Computed properties of LaScNi2Sn2 (P-3m1)

The starting structure is a guess, made by putting other elements into another crystal's structure, and relaxing or resizing it with learned potentials.

Method
The geometry is from r2SCAN (our DFT code, 500 eV cutoff) under symmetry constraints. Values from PBEsol (our DFT code), the machine-learned potential MACE-MPA-0 and the hybrid HSE06 (our DFT code) follow a separate relaxation.

Computing times, on virtual CPUs of a shared AMD EPYC server
Method | k-points | One run
r2SCAN (our DFT code) | 9×9×5 | 39 s on 1 CPU
r2SCAN (VASP) | 9×9×5 | not given
PBEsol (our DFT code) | 9×9×5 | 43 s on 1 CPU
r2SCAN (our DFT code, second run) | 9×9×5 | 26 s on 1 CPU
HSE06 (our DFT code) | 9×9×5 | 39 s on 6 CPUs
MACE-MPA-0 | n/a | under 1 s on 1 CPU
PBEsol+DMFT (w2dynamics) | 8×8×4 | not given
One run is the wall time to compute the 6-atom cell from scratch, at fixed geometry with those k-points, plus any analysis of its bands, orbitals and charges, which differs between methods. DMFT's k-points and times are for primitive cells, which can have fewer atoms, and one run covers its bands and all the iterations of its loop.

The properties listed below are for a state with no moment on Ni. HSE06 tends to make a metal's bands too wide and its moments too large, so a GGA is often nearer to measurement. The density of states is a broadened average over interpolated bands, and can be 20% or more from the value at the Fermi level itself.

Properties
Property | Method and value
Formation energy (eV/atom) | r2SCAN gives −0.707, PBEsol gives −0.706, MACE-MPA-0 gives −0.678, HSE06 gives −0.760
Bulk modulus (GPa) | PBEsol gives 96, MACE-MPA-0 gives 84, HSE06 gives 92
Density of states within 0.4 eV of E_F (states/eV per atom) | r2SCAN gives 0.53, PBEsol gives 0.62, HSE06 gives 0.37
Shear modulus (GPa) | PBEsol gives 48, MACE-MPA-0 gives 42, HSE06 gives 50

GAM in the program VASP disagrees on the density of states within 0.4 eV of E_F, giving 0.79 states/eV per atom.

Stability
At 0 K, PBEsol finds no imaginary vibration at the zone centre.

Structure
The crystal is trigonal (P-3m1). Its primitive cell in POSCAR format:
LaScNi2Sn2
1.0
2.2219 -3.8484 0
2.2219 3.8484 0
0 0 7.3461
Sc Ni Sn La
1 2 2 1
Direct
0 0 0.5
0.6667 0.3333 0.3323
0.3333 0.6667 0.6677
0.6667 0.3333 0.7101
0.3333 0.6667 0.2899
0 0 0